Relaxed point defects in Te2SOZn4 (I-4)

Each is one defect in a periodic cell, named by the atoms that it adds and removes. Nearby atoms may have rearranged, and its site needn't be the most stable one. Unless it was free, the lattice is the bulk crystal's, which may come from another functional.

One O vacancy (O5S6Te12Zn24, charge +2), relaxed in r2SCAN:
47
Lattice="2.7738 -8.3215 -5.4591 2.7738 8.3215 -5.4591 8.3215 -2.7738 5.4591" pbc="T T T"
Te 5.474 2.791 -8.167
Te 5.568 -2.845 -8.11
Zn 7.163 -1.074 -7.034
Zn 4.024 0.981 -6.978
Zn 3.922 -4.561 -6.893
S 5.512 -0.179 -5.604
S 11.054 -0.01 -5.451
Te 13.852 -2.767 -5.445
Te 8.279 -2.749 -5.393
S 5.392 -5.499 -5.312
Zn 6.959 1.053 -4.473
Zn 4.141 4.474 -4.533
Zn 4.565 -1.626 -4.004
Zn 4.434 -7.092 -3.877
Zn 6.582 -4.067 -3.916
Zn 12.2 -4.01 -3.862
Zn 10.103 -1.542 -3.939
Te 2.758 0.009 -2.879
O 5.564 -8.3 -2.734
Te 8.347 -5.548 -2.699
O 5.556 -2.794 -2.738
O 11.101 -2.789 -2.725
Te 8.351 -0.023 -2.666
Zn 4.271 -3.789 -1.557
Zn 1.211 -1.662 -1.577
Zn 6.8 -7.297 -1.485
Zn 9.868 -3.759 -1.47
Zn 6.767 -1.82 -1.492
Zn 9.911 1.779 -1.528
Zn 9.842 -9.298 -1.436
Zn 3.801 1.357 -1.013
Zn 7.319 4.203 -0.977
Te 5.568 -5.467 -0.051
S 2.849 -2.597 -0.142
Te 11.035 -0.097 -0.059
Te 11.054 -5.536 0.01
S 8.318 -2.761 -0.013
Te 5.637 -0.005 0.015
S 8.511 2.7 0.126
Zn 9.287 -6.789 1.453
Zn 7.355 -4.313 1.454
Zn 3.807 -1.169 1.484
Zn 9.234 -1.189 1.485
Zn 7.312 1.277 1.541
O 8.321 -5.526 2.704
Te 5.601 -2.717 2.666
O 8.291 0.01 2.756

One S vacancy (O6S5Te12Zn24, charge +2), relaxed in r2SCAN:
47
Lattice="2.7738 -8.3215 -5.4591 2.7738 8.3215 -5.4591 8.3215 -2.7738 5.4591" pbc="T T T"
Te 5.456 -2.746 -8.25
Zn 7.34 -1.277 -7.365
Zn 4.007 -4.564 -6.923
S 5.547 -5.537 -5.469
S 5.541 5.544 -5.465
Te 8.16 -2.676 -5.409
Te 8.327 2.647 -5.45
Te 2.79 2.772 -5.4
Zn 4.593 -7.146 -4.077
Zn 12.053 -3.939 -4.057
Zn 10.02 -1.453 -4.118
Zn 4.57 4.052 -3.955
Zn 6.494 -4.073 -3.918
Zn 4.251 -1.856 -3.613
Zn 6.855 1.833 -3.535
O 5.657 -8.33 -2.853
Te 2.839 -5.601 -2.792
O 10.972 -2.738 -2.846
Te 8.337 -5.541 -2.741
Te 2.823 0.059 -2.697
O 5.519 -2.903 -2.6
Te 8.33 -0.057 -2.627
O 5.547 2.917 -2.613
Zn 12.005 -1.446 -1.849
Zn 9.895 -9.325 -1.523
Zn 6.839 -7.363 -1.537
Zn 9.814 -3.734 -1.513
Zn 1.238 -1.777 -1.497
Zn 6.749 -1.841 -1.407
Zn 4.349 1.827 -1.422
Zn 9.893 1.793 -1.445
Zn 4.276 -3.906 -1.336
Zn 6.774 3.944 -1.34
Te 11.108 -5.506 -0.053
S 8.375 -8.307 -0.046
S 8.309 -2.82 0.031
Te 5.613 0.036 -0.029
S 8.316 2.795 -0.015
Zn 3.911 -1.261 1.364
Zn 9.356 -6.767 1.453
Zn 7.307 -4.364 1.492
Zn 9.296 -1.264 1.469
Zn 7.355 1.249 1.477
O 8.346 -5.577 2.725
Te 5.565 -2.781 2.728
O 8.355 0.012 2.711
Te 8.328 -2.773 5.412

One S vacancy (O6S5Te12Zn24, charge -2), relaxed in r2SCAN:
47
Lattice="2.7738 -8.3215 -5.4591 2.7738 8.3215 -5.4591 8.3215 -2.7738 5.4591" pbc="T T T"
Te 5.553 -2.936 -8.338
Zn 6.564 -0.703 -7.055
Zn 4.489 0.603 -7.035
Zn 3.988 -4.47 -6.932
Te 8.19 -2.569 -5.584
Te 2.958 2.504 -5.564
S 5.548 -5.484 -5.432
Te 13.814 -2.763 -5.425
Te 2.998 -2.558 -5.393
Te 8.107 2.631 -5.35
S 5.546 5.526 -5.446
Zn 4.511 -7.008 -3.989
Zn 12.07 -4.106 -4.012
Zn 6.569 -3.883 -3.982
Zn 10.133 -1.573 -4.037
Zn 4.598 3.841 -4.037
Zn 4.916 -1.012 -3.915
Zn 6.228 1.043 -3.869
O 5.504 -8.255 -2.777
O 11.106 -2.836 -2.834
Te 8.309 -5.492 -2.697
Te 2.797 -5.413 -2.748
O 5.628 -2.724 -2.651
Te 8.466 -0.061 -2.691
Te 2.669 0.029 -2.663
O 5.526 2.727 -2.656
Te 8.288 5.55 -2.723
Zn 9.844 -9.309 -1.499
Zn 6.69 -7.284 -1.473
Zn 4.391 -3.744 -1.474
Zn 9.942 -3.737 -1.474
Zn 6.7 3.809 -1.461
Zn 1.21 -1.773 -1.448
Zn 6.875 -1.766 -1.435
Zn 9.984 1.647 -1.449
Zn 4.257 1.778 -1.444
S 8.31 2.715 -0.068
S 8.349 -8.241 -0.034
Te 5.528 -0.013 0.009
S 8.321 -2.843 0.058
Zn 9.44 -6.662 1.414
Zn 7.21 -4.404 1.471
Zn 3.707 -1.212 1.51
Zn 9.353 -1.203 1.471
Zn 7.268 1.257 1.49
O 8.327 -5.554 2.727
O 8.3 0.03 2.724

One S vacancy (O6S5Te12Zn24, charge -1, atomic moments summing to 0.6 μB), loosely relaxed in r2SCAN:
47
Lattice="2.7738 -8.3215 -5.4591 2.7738 8.3215 -5.4591 8.3215 -2.7738 5.4591" pbc="T T T"
Te 5.536 -2.876 -8.318
O 8.254 0.051 -8.197
Zn 6.626 -0.737 -6.993
Zn 4.435 0.661 -6.973
Zn 4.005 -4.48 -6.937
Te 8.209 -2.603 -5.564
Te 2.899 2.558 -5.556
S 5.555 5.534 -5.457
S 5.563 -5.488 -5.439
Te 2.964 -2.611 -5.396
Te 8.122 2.666 -5.386
Zn 4.543 -7.025 -3.997
Zn 12.076 -4.063 -4.039
Zn 6.577 -3.9 -3.974
Zn 10.132 -1.556 -4.008
Zn 4.857 -1.104 -3.97
Zn 4.589 3.884 -4.038
Zn 6.276 1.122 -3.949
Te 2.802 -5.483 -2.76
O 11.139 -2.811 -2.799
Te 8.322 -5.494 -2.682
O 5.601 -2.698 -2.689
Te 8.381 -0.061 -2.675
Te 2.741 0.02 -2.659
O 5.527 2.713 -2.706
Te 8.296 5.548 -2.721
Zn 9.849 -9.309 -1.507
Zn 6.708 -7.292 -1.467
Zn 4.358 -3.736 -1.509
Zn 9.945 -3.745 -1.469
Zn 1.223 -1.789 -1.46
Zn 9.939 1.679 -1.474
Zn 6.717 3.786 -1.491
Zn 6.828 -1.783 -1.405
Zn 4.293 1.793 -1.43
S 8.31 2.723 -0.061
Te 11.079 -11.073 -0.013
S 8.357 -8.256 -0.025
Te 5.519 -0.009 0.04
S 8.326 -2.842 0.054
Zn 9.413 -6.708 1.447
Zn 7.216 -4.387 1.475
Zn 3.698 -1.225 1.535
Zn 9.351 -1.227 1.483
Zn 7.277 1.256 1.494
O 8.326 -5.551 2.725
O 8.322 0.03 2.723

One Te vacancy (O6S6Te11Zn24, charge +2), loosely relaxed in r2SCAN:
47
Lattice="2.7738 -8.3215 -5.4591 2.7738 8.3215 -5.4591 8.3215 -2.7738 5.4591" pbc="T T T"
Te 5.51 0.106 -10.77
Te 5.552 -2.839 -8.182
O 8.381 -0.072 -8.182
Zn 7.115 -1.075 -6.968
Zn 4.014 -4.593 -6.93
Zn 3.768 0.693 -6.741
Te 2.882 2.816 -5.624
S 5.57 -0.005 -5.536
S 5.553 -5.539 -5.389
Te 8.318 -2.798 -5.436
S 11.103 -0.014 -5.383
Te 2.812 -2.891 -5.33
Zn 4.87 -7.338 -4.178
Zn 4.56 -1.476 -3.972
Zn 6.496 1.561 -4.007
Zn 4.557 3.988 -3.989
Zn 12.089 -4.087 -3.937
Zn 6.569 -3.99 -3.924
Zn 10.072 -1.61 -3.935
Te 8.321 -5.62 -2.751
Te 8.341 0.073 -2.828
O 11.036 -2.893 -2.692
O 5.601 -2.678 -2.739
Te 2.772 0.049 -2.739
O 5.538 2.774 -2.729
Te 8.334 5.557 -2.636
Zn 9.914 -9.266 -1.473
Zn 6.803 -7.355 -1.469
Zn 6.9 -1.656 -1.523
Zn 1.159 -1.645 -1.492
Zn 4.318 1.785 -1.463
Zn 9.817 1.826 -1.524
Zn 6.763 3.748 -1.451
Zn 9.797 -3.947 -1.441
Zn 4.538 -3.406 -1.287
Te 5.427 -5.538 -0.125
S 2.722 -2.755 -0.061
S 8.349 -2.757 -0.037
Te 5.547 -0.005 -0.002
S 8.328 2.759 0.003
Zn 9.002 -6.517 1.295
Zn 7.187 -4.183 1.413
Zn 9.393 -1.197 1.398
Zn 3.86 -1.333 1.485
Zn 7.349 1.203 1.46
O 8.227 -5.418 2.701
O 8.368 -0.014 2.695

One Te vacancy (O6S6Te11Zn24, charge -2), loosely relaxed in r2SCAN:
47
Lattice="2.7738 -8.3215 -5.4591 2.7738 8.3215 -5.4591 8.3215 -2.7738 5.4591" pbc="T T T"
Te 5.552 -2.612 -8.339
O 8.394 -0.017 -8.088
Zn 4.018 -4.463 -7.098
Zn 4.029 0.973 -6.986
Zn 7.105 -0.998 -6.933
Zn 12.326 -2.069 -5.836
S 5.527 -5.466 -5.578
Te 8.311 -2.821 -5.512
S 11.118 -0.067 -5.45
S 5.515 -0.047 -5.44
Zn 4.505 -7.311 -4.2
Zn 12.207 -3.793 -4.228
Zn 6.516 -4.032 -4.023
Zn 4.443 -1.565 -3.961
Zn 10.067 -1.583 -3.973
Zn 6.529 1.522 -4.006
Zn 4.525 4.05 -4.028
Te 2.823 -5.699 -2.89
O 10.925 2.622 -2.937
Te 8.315 -5.556 -2.772
O 5.496 -2.805 -2.759
O 5.54 2.802 -2.791
O 11.053 -2.772 -2.684
Te 8.257 -0.06 -2.746
Te 2.674 0.007 -2.694
Zn 4.236 -3.854 -1.566
Zn 4.281 1.815 -1.551
Zn 9.87 1.775 -1.575
Zn 6.84 3.784 -1.584
Zn 6.861 -7.338 -1.463
Zn 9.831 -3.784 -1.5
Zn 6.72 -1.786 -1.496
Zn 1.67 -0.727 -0.341
Te 5.504 -5.556 -0.055
Te 11.139 0.015 -0.094
S 8.345 2.752 -0.105
Te 11.067 -5.567 -0.031
S 2.836 -2.775 0.001
S 8.284 -2.789 -0.037
Te 5.531 0.031 -0.033
Zn 7.306 -4.36 1.439
Zn 9.334 -1.196 1.385
Zn 7.383 1.252 1.401
Zn 9.295 -6.826 1.471
Zn 3.833 -1.212 1.559
O 8.531 0.162 2.487
Te 5.667 -2.754 2.759

One Te vacancy (O6S6Te11Zn24, charge -1, atomic moments summing to 0.6 μB), loosely relaxed in r2SCAN:
47
Lattice="2.7738 -8.3215 -5.4591 2.7738 8.3215 -5.4591 8.3215 -2.7738 5.4591" pbc="T T T"
Te 5.549 -2.63 -8.283
Zn 3.986 -4.505 -7.059
Zn 4.026 0.972 -6.986
Zn 7.102 -0.982 -6.927
Zn 12.618 -2.127 -5.935
S 5.529 -5.523 -5.544
Te 8.297 -2.808 -5.492
S 11.201 -0.184 -5.477
S 5.504 -0.032 -5.431
Zn 4.554 -7.199 -4.103
Zn 12.152 -3.908 -4.138
Zn 6.504 -4.026 -3.987
Zn 4.429 -1.56 -3.954
Zn 10.04 -1.547 -3.973
Zn 6.534 1.549 -4.019
Zn 4.517 4.068 -4.023
O 10.935 2.607 -2.974
Te 2.81 -5.67 -2.844
Te 8.322 -5.581 -2.774
O 11.095 -2.791 -2.766
Te 8.26 -0.038 -2.752
O 5.534 2.814 -2.792
O 5.603 -8.339 -2.702
O 5.472 -2.793 -2.74
Te 2.622 0.013 -2.66
Zn 4.29 1.787 -1.573
Zn 9.89 1.783 -1.597
Zn 6.813 3.804 -1.582
Zn 6.887 -7.385 -1.472
Zn 4.198 -3.786 -1.507
Zn 9.852 -3.807 -1.531
Zn 6.725 -1.789 -1.499
Zn 1.335 -0.662 -0.4
Te 5.51 -5.568 -0.08
S 8.319 -2.785 -0.073
Te 11.142 0.02 -0.097
S 8.365 2.793 -0.101
Te 11.052 -5.578 -0.027
S 2.754 -2.65 0.045
Te 5.546 0.051 -0.041
Zn 9.286 -6.869 1.446
Zn 7.338 -4.367 1.391
Zn 9.33 -1.195 1.383
Zn 7.387 1.252 1.403
Zn 3.91 -1.22 1.549
O 8.521 0.155 2.495
Te 5.714 -2.787 2.782

One Zn vacancy (O6S6Te12Zn23, charge -2), relaxed in r2SCAN:
47
Lattice="2.7738 -8.3215 -5.4591 2.7738 8.3215 -5.4591 8.3215 -2.7738 5.4591" pbc="T T T"
Te 5.554 -2.814 -8.258
O 8.305 -0.009 -8.189
Te 5.544 2.784 -8.15
Zn 4.019 -4.521 -6.949
Zn 7.038 -1.031 -6.934
Zn 4.052 0.918 -6.909
S 5.592 0.004 -5.502
Te 2.8 2.758 -5.478
S 5.52 -5.551 -5.422
Te 2.777 -2.771 -5.441
Te 8.351 -2.743 -5.436
Te 8.156 2.694 -5.343
Zn 4.507 -7.091 -3.952
Zn 6.578 -3.989 -3.993
Zn 12.103 -4.029 -3.971
Zn 4.63 -1.48 -4.04
Zn 4.637 3.907 -4.002
Zn 10.077 -1.501 -3.892
Te 8.298 0.059 -2.876
Te 8.318 -5.565 -2.712
O 11.105 -2.799 -2.731
O 5.589 -2.737 -2.75
Te 2.797 -0.005 -2.729
O 5.402 2.972 -2.525
Zn 6.885 -1.701 -1.555
Zn 9.84 -9.317 -1.495
Zn 9.87 -3.78 -1.473
Zn 1.246 -1.788 -1.51
Zn 9.831 1.706 -1.535
Zn 4.314 1.818 -1.468
Zn 6.769 3.775 -1.457
Zn 6.685 -7.261 -1.407
Zn 4.445 -3.782 -1.442
S 8.315 -8.324 -0.012
S 2.786 -2.783 -0.018
S 8.332 -2.781 -0.003
Te 5.54 -0.01 -0.02
S 8.333 2.759 -0.007
Te 11.085 5.54 -0.014
Zn 7.263 -4.39 1.385
Zn 9.329 -6.804 1.482
Zn 3.777 -1.241 1.489
Zn 9.352 -1.237 1.479
Zn 7.302 1.225 1.462
O 8.317 -5.553 2.711
Te 5.561 -2.781 2.722
O 8.323 0.001 2.726

One Zn vacancy (O6S6Te12Zn23, charge -1, atomic moments summing to 0.6 μB), relaxed in r2SCAN:
47
Lattice="2.7738 -8.3215 -5.4591 2.7738 8.3215 -5.4591 8.3215 -2.7738 5.4591" pbc="T T T"
Te 5.549 -2.803 -8.246
O 8.335 -0.03 -8.189
Te 5.567 2.753 -8.183
Zn 4.021 -4.523 -6.951
Zn 7.041 -1.022 -6.938
Zn 4.055 0.927 -6.904
S 5.592 0.008 -5.492
Te 2.789 8.3 -5.455
S 5.518 -5.548 -5.431
Te 8.329 -2.725 -5.398
Te 8.22 2.539 -5.282
Zn 4.603 -1.494 -4.051
Zn 4.561 -7.115 -3.965
Zn 6.553 -4.01 -3.981
Zn 12.105 -4.016 -3.965
Zn 4.594 3.923 -3.988
Zn 10.084 -1.491 -3.908
Te 8.321 0.173 -2.871
Te 2.793 0.006 -2.756
Te 8.297 -5.569 -2.711
O 5.538 -2.785 -2.72
O 11.097 -2.774 -2.73
O 5.403 2.988 -2.534
Zn 6.762 -1.691 -1.56
Zn 9.887 -9.353 -1.492
Zn 4.341 -3.841 -1.453
Zn 9.864 -3.777 -1.49
Zn 1.269 -1.767 -1.505
Zn 4.295 1.839 -1.487
Zn 9.873 1.81 -1.499
Zn 6.767 -7.347 -1.429
Zn 6.746 3.801 -1.435
S 8.293 -2.746 -0.073
S 8.371 -8.356 -0.001
Te 11.088 -5.541 0.003
S 2.8 -2.808 -0.007
Te 5.537 0.028 -0.021
Te 11.088 -0.01 -0.045
S 8.32 2.781 0.012
Zn 7.274 -4.371 1.38
Zn 9.339 -6.789 1.482
Zn 3.796 -1.26 1.486
Zn 9.332 -1.239 1.464
Zn 7.316 1.229 1.48
O 8.345 -5.524 2.705
Te 5.576 -2.796 2.724
O 8.328 -0.002 2.724

One interstitial O atom (O7S6Te12Zn24, charge -2), relaxed in r2SCAN:
49
Lattice="2.7738 -8.3215 -5.4591 2.7738 8.3215 -5.4591 8.3215 -2.7738 5.4591" pbc="T T T"
Te 5.853 -2.791 -8.203
Te 5.57 2.7 -8.125
Zn 3.814 -4.21 -7.171
Zn 7.186 -1.006 -6.913
Zn 3.985 0.933 -6.889
S 5.442 -5.468 -5.525
S 11.118 -0.026 -5.46
Te 8.37 -2.824 -5.423
Te 13.816 -2.83 -5.411
S 5.571 -0.055 -5.438
Te 8.289 2.745 -5.379
Te 2.797 -2.764 -5.199
Zn 4.63 3.98 -4.065
Zn 4.554 -7.062 -4.041
Zn 6.424 -3.956 -4.024
Zn 10.182 -1.639 -3.978
Zn 12.083 -4.299 -3.938
Zn 6.548 1.465 -3.926
Zn 4.544 -1.443 -3.843
O 5.563 -8.297 -2.75
O 11.116 -5.6 -2.817
Te 8.355 -0.109 -2.774
O 5.54 2.74 -2.763
Te 8.04 -5.515 -2.749
O 11.178 -2.783 -2.734
O 5.546 -2.723 -2.671
Te 2.775 0.093 -2.663
Zn 10.095 -4.193 -1.726
Zn 9.877 1.707 -1.596
Zn 6.773 3.822 -1.6
Zn 9.912 -9.357 -1.48
Zn 6.766 -7.332 -1.451
Zn 4.351 -3.804 -1.484
Zn 1.233 -1.737 -1.491
Zn 6.823 -1.788 -1.393
Zn 4.29 1.873 -1.41
S 8.327 2.756 -0.315
S 2.832 -2.751 -0.071
S 8.39 -2.829 -0.024
Te 11.093 -0.002 -0.004
Te 5.608 0.094 0.007
Zn 7.353 -4.289 1.449
Zn 3.81 -1.16 1.423
Zn 9.335 -6.86 1.534
Zn 9.267 -1.247 1.463
Zn 7.368 1.443 1.531
O 8.346 -5.542 2.706
Te 5.543 -2.714 2.667
O 8.288 -0.073 2.708

One interstitial O atom (O7S6Te12Zn24, charge -1, atomic moments summing to 0.7 μB), loosely relaxed in r2SCAN:
49
Lattice="2.7738 -8.3215 -5.4591 2.7738 8.3215 -5.4591 8.3215 -2.7738 5.4591" pbc="T T T"
Te 5.81 -2.808 -8.091
Te 5.567 2.707 -8.125
Zn 3.781 -4.288 -7.095
Zn 7.153 -0.909 -6.909
Zn 3.975 0.97 -6.912
S 5.461 -5.5 -5.505
Te 8.315 -2.791 -5.485
S 11.119 -0.035 -5.459
Te 13.829 -2.877 -5.388
S 5.547 -0.025 -5.437
Te 8.312 2.746 -5.41
Te 2.789 -2.762 -5.208
Zn 4.605 3.984 -4.069
Zn 4.555 -7.066 -4.025
Zn 12.049 -4.259 -3.982
Zn 6.45 -3.972 -4.03
Zn 10.139 -1.605 -3.979
Zn 6.56 1.487 -3.939
Zn 4.558 -1.456 -3.842
O 11.187 -5.607 -2.855
O 11.162 -2.766 -2.762
Te 8.337 -0.099 -2.752
O 5.535 2.756 -2.776
O 5.573 -8.288 -2.748
Te 8.123 -5.516 -2.726
O 5.566 -2.741 -2.678
Te 2.773 0.076 -2.661
Zn 10.127 -4.148 -1.705
Zn 9.875 1.728 -1.611
Zn 6.772 3.823 -1.612
Zn 9.881 -9.399 -1.467
Zn 6.79 -7.335 -1.456
Zn 4.351 -3.8 -1.481
Zn 1.251 -1.757 -1.499
Zn 6.828 -1.799 -1.394
Zn 4.29 1.855 -1.435
S 8.314 2.758 -0.326
S 2.832 -2.755 -0.048
S 8.404 -2.835 -0.033
Te 11.063 0.021 -0.003
Te 5.609 0.103 -0.007
Zn 7.366 -4.297 1.439
Zn 3.821 -1.15 1.419
Zn 9.333 -6.866 1.535
Zn 9.259 -1.27 1.482
Zn 7.395 1.409 1.516
O 8.355 -5.542 2.7
Te 5.548 -2.734 2.666
O 8.277 -0.094 2.74

One interstitial S atom (O6S7Te12Zn24, charge -2), loosely relaxed in r2SCAN:
49
Lattice="2.7738 -8.3215 -5.4591 2.7738 8.3215 -5.4591 8.3215 -2.7738 5.4591" pbc="T T T"
Te 5.489 -0.154 -10.8
Te 6.662 -2.449 -8.393
Te 5.539 2.676 -8.215
Zn 3.751 -4.725 -6.863
Zn 3.991 1.014 -6.876
Zn 7.372 -0.696 -6.708
S 5.531 -5.473 -5.531
Te 2.735 -2.786 -5.357
Te 8.421 -2.687 -5.36
S 5.537 -0.018 -5.439
S 11.093 -0.007 -5.367
Te 8.317 2.762 -5.445
Zn 4.657 3.858 -4.278
Zn 4.593 -7.059 -4.031
Zn 11.841 -4.11 -4
Zn 6.581 -3.955 -4.019
Zn 6.584 1.469 -3.976
Zn 4.515 -1.511 -3.931
Zn 10.108 -1.515 -3.82
S 12.14 -6.231 -3.254
O 5.507 2.693 -2.866
Te 8.331 -5.476 -2.762
O 5.579 -2.749 -2.761
Te 2.755 0.04 -2.685
Te 8.274 -0.025 -2.658
O 11.041 2.787 -2.736
O 5.652 -8.007 -2.642
O 11.097 -2.779 -2.636
Zn 6.559 3.985 -1.739
Zn 4.398 -3.891 -1.643
Zn 1.212 -1.791 -1.482
Zn 4.343 1.802 -1.504
Zn 9.739 1.868 -1.482
Zn 6.96 -7.187 -1.435
Zn 9.863 -3.812 -1.429
Zn 6.679 -1.724 -1.387
Zn 9.73 -9.57 -1.329
S 8.057 2.937 -0.382
S 2.878 -2.881 -0.318
S 8.29 -2.786 -0.005
Te 10.97 0.007 -0.028
Te 5.421 0.045 0.086
Zn 7.376 1.276 1.444
Zn 7.274 -4.286 1.496
Zn 9.306 -6.79 1.561
Zn 3.417 -1.341 1.568
Zn 9.227 -1.288 1.559
Te 5.464 -2.704 2.604
O 8.166 -0.386 2.91

One interstitial S atom (O6S7Te12Zn24, charge -1, atomic moments summing to 0.6 μB), loosely relaxed in r2SCAN:
49
Lattice="2.7738 -8.3215 -5.4591 2.7738 8.3215 -5.4591 8.3215 -2.7738 5.4591" pbc="T T T"
Te 5.495 -0.199 -10.72
Te 5.549 2.737 -8.179
Te 6.36 -2.851 -7.895
Zn 3.696 -4.701 -6.85
Zn 7.313 -0.725 -6.854
Zn 3.982 1.027 -6.884
S 5.488 -5.51 -5.507
S 5.549 -0.016 -5.475
Te 8.319 2.755 -5.477
Te 2.734 -2.761 -5.352
Te 8.405 -2.705 -5.384
S 11.127 0.007 -5.407
Zn 4.629 3.949 -4.183
Zn 4.546 -7.054 -4.023
Zn 11.742 -4.057 -4.019
Zn 6.56 -3.974 -4.029
Zn 4.533 -1.519 -3.952
Zn 6.576 1.475 -4.002
Zn 10.123 -1.473 -3.874
S 12.179 -6.153 -3.246
O 5.512 2.69 -2.867
O 5.671 -8.155 -2.763
Te 8.351 -5.488 -2.805
O 5.568 -2.751 -2.753
Te 2.744 0.015 -2.715
Te 8.3 -0.004 -2.7
O 11.055 2.798 -2.729
O 11.063 -2.745 -2.646
Zn 6.6 3.902 -1.714
Zn 6.938 -7.23 -1.494
Zn 4.362 -3.795 -1.547
Zn 1.204 -1.778 -1.473
Zn 6.751 -1.747 -1.452
Zn 4.28 1.827 -1.539
Zn 9.762 1.85 -1.489
Zn 9.844 -3.792 -1.433
Zn 9.76 -9.596 -1.331
S 8.079 2.894 -0.352
S 2.853 -2.769 -0.129
S 8.287 -2.779 0
Te 11.004 0.034 -0.005
Te 5.548 0.084 -0.024
Zn 3.743 -1.161 1.412
Zn 7.277 -4.306 1.476
Zn 9.251 -1.26 1.531
Zn 7.395 1.222 1.486
Zn 9.319 -6.775 1.552
Te 5.464 -2.732 2.607
O 8.133 -0.337 2.863

One interstitial Te atom (O6S6Te13Zn24, charge -2), relaxed in r2SCAN:
49
Lattice="2.7738 -8.3215 -5.4591 2.7738 8.3215 -5.4591 8.3215 -2.7738 5.4591" pbc="T T T"
Te 5.533 -0.18 -10.776
Te 5.556 2.614 -8.279
Zn 4.003 0.975 -6.938
Zn 3.685 -4.833 -6.675
Zn 7.351 -0.691 -6.675
S 5.551 -5.53 -5.477
S 5.496 -0.052 -5.454
Te 8.302 2.787 -5.39
Te 8.412 -2.685 -5.315
S 11.083 -0.004 -5.317
Zn 4.705 3.827 -4.409
Zn 11.687 -3.934 -4.158
Zn 4.647 -7.134 -3.992
Zn 6.594 -3.986 -4.025
Zn 6.546 1.445 -3.991
Zn 4.486 -1.539 -3.916
Zn 10.024 -1.432 -3.782
Te 12.409 -6.189 -3.248
Te 4.2 5.922 -3.065
O 5.464 2.687 -2.91
O 5.589 -2.769 -2.785
Te 8.329 -5.482 -2.738
O 11.028 -2.741 -2.668
Te 2.727 0.049 -2.732
O 11.006 2.784 -2.695
Te 8.215 0.027 -2.611
O 5.67 -7.993 -2.548
Zn 6.497 4.05 -1.826
Zn 4.415 -3.971 -1.717
Zn 4.306 1.804 -1.555
Zn 1.229 -1.804 -1.496
Zn 9.861 -3.809 -1.431
Zn 6.677 -1.764 -1.404
Zn 9.693 1.913 -1.415
Zn 9.702 -9.605 -1.26
Zn 6.947 -7.166 -1.348
S 2.934 -2.902 -0.427
S 7.953 2.977 -0.393
Te 10.992 -0.031 -0.106
S 8.288 -2.773 -0.007
Te 5.444 0.048 0.051
Te 10.999 -5.576 0.17
Zn 7.299 -4.273 1.522
Zn 3.595 -1.241 1.493
Zn 7.322 1.214 1.54
Zn 9.276 -6.803 1.64
Zn 9.205 -1.223 1.551
Te 5.511 -2.691 2.585
O 8.136 -0.396 2.977

One interstitial Te atom (O6S6Te13Zn24, charge -1, atomic moments summing to 0.6 μB), relaxed in r2SCAN:
49
Lattice="2.7738 -8.3215 -5.4591 2.7738 8.3215 -5.4591 8.3215 -2.7738 5.4591" pbc="T T T"
Te 6.868 -2.48 -8.429
Te 5.54 2.647 -8.233
Zn 3.986 0.988 -6.916
Zn 7.358 -0.684 -6.676
Zn 3.66 -4.84 -6.648
S 5.539 -5.539 -5.477
S 5.503 -0.047 -5.455
S 11.093 0 -5.362
Te 8.301 2.762 -5.444
Te 2.733 8.186 -5.373
Te 8.424 -2.7 -5.336
Zn 4.757 3.809 -4.371
Zn 11.682 -3.865 -4.159
Zn 4.585 -7.111 -3.988
Zn 6.593 -3.995 -4.037
Zn 6.572 1.44 -3.99
Zn 4.507 -1.549 -3.936
Zn 10.035 -1.41 -3.815
Te 12.478 -6.038 -3.105
O 5.497 2.671 -2.877
Te 8.367 -5.483 -2.757
O 5.592 -2.78 -2.788
O 11.01 -2.705 -2.657
Te 2.733 0.035 -2.735
O 10.991 2.788 -2.7
O 5.671 -8.067 -2.632
Te 8.237 0.016 -2.618
Zn 4.397 -3.917 -1.682
Zn 6.552 3.925 -1.724
Zn 1.211 -1.798 -1.51
Zn 4.298 1.78 -1.545
Zn 9.689 -9.556 -1.365
Zn 6.953 -7.192 -1.423
Zn 9.858 -3.787 -1.414
Zn 6.685 -1.772 -1.419
Zn 9.718 1.876 -1.435
S 2.915 -2.855 -0.354
S 8.008 2.895 -0.301
Te 11.004 0 -0.057
S 8.276 -2.772 0.005
Te 5.461 0.033 0.033
Te 10.979 -5.572 0.187
Zn 7.27 -4.294 1.49
Zn 3.6 -1.234 1.461
Zn 9.24 -1.242 1.532
Zn 7.334 1.204 1.505
Zn 9.259 -6.808 1.633
Te 5.446 -2.747 2.603
O 8.119 -0.296 2.87

One interstitial Zn atom (O6S6Te12Zn25, charge +2), relaxed in r2SCAN:
49
Lattice="2.7738 -8.3215 -5.4591 2.7738 8.3215 -5.4591 8.3215 -2.7738 5.4591" pbc="T T T"
Te 5.529 -2.843 -8.23
O 8.271 -0.049 -8.176
Zn 6.98 -1.056 -7.006
Zn 4.042 -4.548 -6.869
Zn 4.028 1.022 -6.947
S 5.542 -0.034 -5.488
S 11.077 -0.012 -5.457
S 5.594 -5.564 -5.397
Te 2.772 -2.773 -5.438
Te 8.311 -2.793 -5.437
Te 2.77 8.295 -5.448
Zn 8.522 -5.51 -5.115
Zn 6.542 1.527 -4.07
Zn 4.531 4.002 -4.079
Zn 4.504 -7.103 -3.952
Zn 12.111 -4.011 -3.964
Zn 4.535 -1.518 -3.97
Zn 10.134 -1.538 -3.964
Zn 6.446 -3.942 -3.895
Te 8.301 -0.015 -2.796
O 5.542 2.776 -2.823
Te 2.784 -5.534 -2.729
O 11.116 -2.768 -2.738
O 5.537 -2.71 -2.671
Te 2.784 -0.021 -2.709
O 11.092 2.768 -2.734
Te 8.317 -5.549 -2.566
Zn 6.845 3.855 -1.752
Zn 4.256 1.788 -1.625
Zn 4.308 -3.77 -1.47
Zn 1.211 -1.797 -1.466
Zn 6.841 -1.746 -1.473
Zn 9.85 1.724 -1.547
Zn 9.871 -9.332 -1.412
Zn 6.676 -7.428 -1.419
Zn 9.945 -3.694 -1.423
Te 5.559 -5.538 -0.014
S 2.784 -2.761 -0.019
S 8.337 -2.766 0.013
Te 11.06 -0.009 -0.029
S 8.285 2.761 0
Te 5.552 0.036 0.054
Zn 9.326 -6.795 1.483
Zn 7.355 -4.34 1.454
Zn 9.365 -1.266 1.508
Zn 3.708 -1.246 1.485
Zn 7.463 1.115 1.562
Te 5.597 -2.711 2.646
O 8.379 -0.052 2.809
